Relaxed structures from a DFT study of the aqueous equilibrium H3PO2 ⇌ H2PO2⁻ + H⁺; ligand, in any protonation state: hypophosphite

They can include metastable forms and fragments. Learned potentials proposed many of the starting structures.

A dissolved species (3 H, 2 O and 1 P atoms, singlet), relaxed in B3LYP-D4 in a continuum of water:
6
pbc="F F F"
O -0.382 -0.382 1.085
P 0.089 0.278 -0.293
O -0.871 0.2 -1.428
H 0.356 1.575 0.159
H 1.324 -0.322 -0.585
H -0.516 -1.348 1.063

A dissolved species (3 H, 2 O and 1 P atoms, singlet), relaxed in B3LYP-D4 in a continuum of water:
6
pbc="F F F"
O -0.582 -0.581 0.901
P 0.005 0.134 -0.403
O -0.953 0.037 -1.534
H 0.298 1.45 -0.011
H 1.243 -0.483 -0.646
H -0.012 -0.557 1.693

A dissolved species with 12 outer waters (27 H, 14 O and 1 P atoms, singlet), relaxed in B3LYP-D4 in a continuum of water:
42
pbc="F F F"
O 2.701 -0.729 1.053
P 2.557 0.825 0.958
O 1.15 1.353 0.85
H 3.206 1.278 2.111
H 3.327 1.243 -0.138
H 2.413 -1.309 0.201
O 3.91 -4.093 -1.362
H 3.206 -3.42 -1.219
H 3.518 -4.729 -1.978
O -0.308 -3.023 0.173
H -0.971 -2.327 -0.051
H -0.047 -2.808 1.098
O 1.994 -2.131 -0.874
H 1.113 -2.499 -0.573
H 1.804 -1.559 -1.668
O -1.369 3.486 -1.641
H -0.906 4.117 -2.211
H -1.032 3.667 -0.724
O -0.404 3.714 0.908
H -1.136 3.391 1.485
H 0.236 2.971 0.906
O -1.054 0.175 2.064
H -1.493 -0.223 1.272
H -0.256 0.611 1.685
O 0.553 -2.044 2.673
H 1.387 -1.683 2.321
H -0.069 -1.284 2.599
O -1.971 -0.878 -0.318
H -1.469 -0.213 -0.848
H -2.913 -0.817 -0.599
O -4.647 -0.765 -1.033
H -4.789 -0.84 -1.99
H -5.051 0.085 -0.796
O 1.413 -0.525 -2.964
H 2.17 0.014 -3.241
H 0.792 0.105 -2.516
O -0.296 0.957 -1.481
H -0.69 1.84 -1.681
H 0.234 1.107 -0.664
O -2.414 2.539 2.441
H -1.988 1.647 2.395
H -2.409 2.774 3.381

A dissolved species with 12 outer waters (27 H, 14 O and 1 P atoms, singlet), relaxed in B3LYP-D4 in a continuum of water:
42
pbc="F F F"
O 2.135 -0.754 1.679
P 2.583 -0.591 0.188
O 1.473 -0.448 -0.818
H 3.401 0.543 0.221
H 3.402 -1.689 -0.11
H 1.763 -1.696 2.01
O -1.066 -1.432 -0.394
H -1.442 -1.462 -1.307
H -0.137 -1.132 -0.522
O 1.278 -2.953 2.469
H 0.298 -3.036 2.252
H 1.347 -3.017 3.435
O -1.777 -1.442 -3.056
H -2.317 -0.676 -3.304
H -0.851 -1.2 -3.318
O -1.266 -3.12 1.756
H -1.233 -2.6 0.917
H -1.812 -2.561 2.357
O -1.967 0.51 1.324
H -1.132 0.834 1.75
H -1.668 -0.197 0.698
O 0.514 2.1 -1.399
H 0.796 1.184 -1.176
H -0.459 2.132 -1.216
O -2.802 -1.309 3.231
H -2.559 -0.576 2.612
H -2.412 -1.057 4.082
O 0.851 -0.834 -3.549
H 1.163 -0.777 -2.621
H 0.866 0.102 -3.858
O 0.768 1.896 -4.124
H 0.701 2.082 -3.153
H 1.611 2.287 -4.398
O -2.166 2.23 -0.811
H -2.187 1.686 0.016
H -2.42 3.123 -0.535
O 0.347 1.356 2.519
H 0.96 0.617 2.343
H 0.713 2.102 1.984
O 1.316 3.372 0.895
H 2.282 3.441 0.914
H 1.101 2.965 0.018

A dissolved species with 12 outer waters (27 H, 14 O and 1 P atoms, singlet), relaxed in B3LYP-D4 in a continuum of water:
42
pbc="F F F"
O 1.601 0.778 2.39
P 2.458 1.509 1.303
O 1.69 2.11 0.156
H 3.153 2.47 2.046
H 3.407 0.586 0.838
H 1.054 -0.068 2.073
O -1.07 2.103 2.927
H -1.144 2.393 1.988
H -0.155 1.774 2.986
O 0.637 -3.784 -1.137
H -0.069 -4.396 -1.444
H 0.275 -2.877 -1.265
O -1.308 -5.614 -1.967
H -2.111 -5.565 -1.424
H -1.619 -5.452 -2.872
O -2.543 0.266 -0.413
H -3.28 0.278 -1.042
H -1.844 -0.315 -0.809
O -2.279 -0.355 2.303
H -2.547 -0.166 1.377
H -1.95 0.514 2.633
O -0.458 3.28 -2.59
H 0.372 3.75 -2.349
H -0.869 3.114 -1.717
O 0.942 -3.725 1.572
H 0.816 -3.842 0.593
H 0.323 -4.345 1.986
O -1.086 2.58 0.155
H -0.137 2.328 0.144
H -1.584 1.762 -0.073
O 0.21 -1.134 1.593
H -0.717 -0.988 1.923
H 0.455 -2.089 1.721
O 1.084 0.883 -2.273
H 1.428 1.238 -1.424
H 0.482 1.6 -2.567
O 1.926 4.327 -1.498
H 2.714 4.224 -2.052
H 1.959 3.569 -0.872
O -0.336 -1.163 -1.132
H -0.063 -1.097 -0.187
H 0.184 -0.461 -1.6

A dissolved species (2 H, 2 O and 1 P atoms, charge -1, singlet), relaxed in B3LYP-D4 in a continuum of water:
5
pbc="F F F"
O -0.488 0.467 -1.381
P -0.017 0.043 -0.007
O -0.103 1.036 1.131
H -0.714 -1.133 0.367
H 1.322 -0.412 -0.11

A dissolved species with 12 outer waters (26 H, 14 O and 1 P atoms, charge -1, singlet), relaxed in B3LYP-D4 in a continuum of water:
41
pbc="F F F"
O 0.209 -0.848 -0.757
P 0.754 -1.753 0.339
O 1.088 -1.104 1.671
H -0.171 -2.793 0.56
H 1.903 -2.404 -0.152
O 1.315 1.649 1.898
H 1.308 0.664 1.847
H 0.969 1.912 1.015
O 1.535 -0.405 -3.14
H 1.065 -0.612 -2.298
H 0.867 -0.555 -3.85
O 1.886 2.27 -2.796
H 1.785 1.304 -3.012
H 1.473 2.738 -3.537
O 0.193 1.905 -0.634
H 0.196 0.917 -0.66
H 0.788 2.161 -1.378
O -0.707 1.975 3.696
H -0.337 2.349 4.509
H 0.053 1.942 3.057
O 0.84 -1.755 5.702
H 0.208 -1.378 5.035
H 1.074 -1.01 6.275
O -2.453 2.22 -1.263
H -1.482 2.21 -1.065
H -2.524 2.614 -2.146
O -0.338 -0.799 -5.15
H -1.196 -1.036 -4.713
H -0.511 0.041 -5.6
O -2.625 -1.547 -3.866
H -3.438 -1.201 -4.264
H -2.604 -1.169 -2.944
O 2.771 -2.127 3.651
H 2.18 -2.031 4.428
H 2.224 -1.791 2.906
O -2.46 -0.585 -1.343
H -2.558 0.395 -1.343
H -1.514 -0.727 -1.098
O -0.773 -0.827 3.702
H -0.158 -0.964 2.943
H -0.835 0.153 3.777

A dissolved species with 12 outer waters (26 H, 14 O and 1 P atoms, charge -1, singlet), relaxed in B3LYP-D4 in a continuum of water:
41
pbc="F F F"
O 0.319 -1.186 -1.673
P 1.052 -1.84 -0.509
O 0.525 -1.563 0.889
H 1.069 -3.232 -0.721
H 2.406 -1.457 -0.566
O 0.277 -3.325 3.03
H 0.348 -2.769 2.223
H 0.586 -2.727 3.745
O 1.247 -1.397 4.875
H 1.391 -0.752 4.135
H 0.527 -1.017 5.401
O -1.924 0.408 -1.375
H -2.58 0.004 -1.989
H -1.121 -0.156 -1.477
O -1.795 -0.127 1.335
H -2.022 0.113 0.406
H -0.998 -0.695 1.22
O -0.682 2.811 -1.982
H -1.226 2.016 -1.773
H -0.272 3.067 -1.121
O 2.804 1.803 -0.415
H 3.608 2.291 -0.648
H 2.399 1.543 -1.283
O -0.527 1.978 2.437
H -1.032 2.365 3.167
H -1.092 1.248 2.061
O 1.632 0.205 2.696
H 0.946 0.907 2.709
H 1.308 -0.418 2.003
O 0.661 3.412 0.375
H 1.462 2.874 0.174
H 0.223 2.947 1.124
O -1.29 -2.6 -3.352
H -0.66 -2.111 -2.766
H -0.856 -2.634 -4.218
O 1.442 1.121 -2.691
H 0.711 1.769 -2.554
H 1.056 0.267 -2.386
O -3.514 -1.002 -3.166
H -3.662 -0.536 -4.003
H -2.748 -1.606 -3.339

A dissolved species with 12 outer waters (26 H, 14 O and 1 P atoms, charge -1, singlet), relaxed in B3LYP-D4 in a continuum of water:
41
pbc="F F F"
O 0.845 -1.465 -0.416
P 0.992 -1.841 1.051
O 0.869 -0.712 2.065
H 0.037 -2.829 1.358
H 2.235 -2.476 1.235
O 2.958 2.287 -0.23
H 2.82 1.547 -0.877
H 2.982 3.092 -0.769
O 0.622 1.884 1.164
H 0.77 0.969 1.5
H 1.467 2.132 0.717
O -0.823 -2.872 -2.098
H -0.183 -2.393 -1.522
H -0.953 -2.284 -2.876
O 0.155 1.04 -3.335
H -0.279 1.06 -2.441
H 0.02 1.919 -3.72
O 2.469 0.186 -1.915
H 1.961 -0.437 -1.342
H 1.789 0.531 -2.532
O -2.965 -2.871 -0.294
H -2.962 -1.967 0.095
H -2.238 -2.86 -0.957
O -1.125 -1.194 -4.323
H -2.057 -0.966 -4.456
H -0.695 -0.348 -4.047
O -1.137 2.748 3.068
H -0.47 2.593 2.357
H -1.871 3.202 2.628
O 3.003 0.13 3.566
H 2.626 0.378 4.423
H 2.231 -0.183 3.038
O -0.84 0.684 -0.849
H -0.314 -0.145 -0.747
H -0.404 1.28 -0.194
O -2.949 -0.265 0.735
H -2.272 0.123 0.135
H -2.522 -0.223 1.624
O -1.582 -0.048 3.156
H -0.704 -0.334 2.812
H -1.504 0.93 3.211
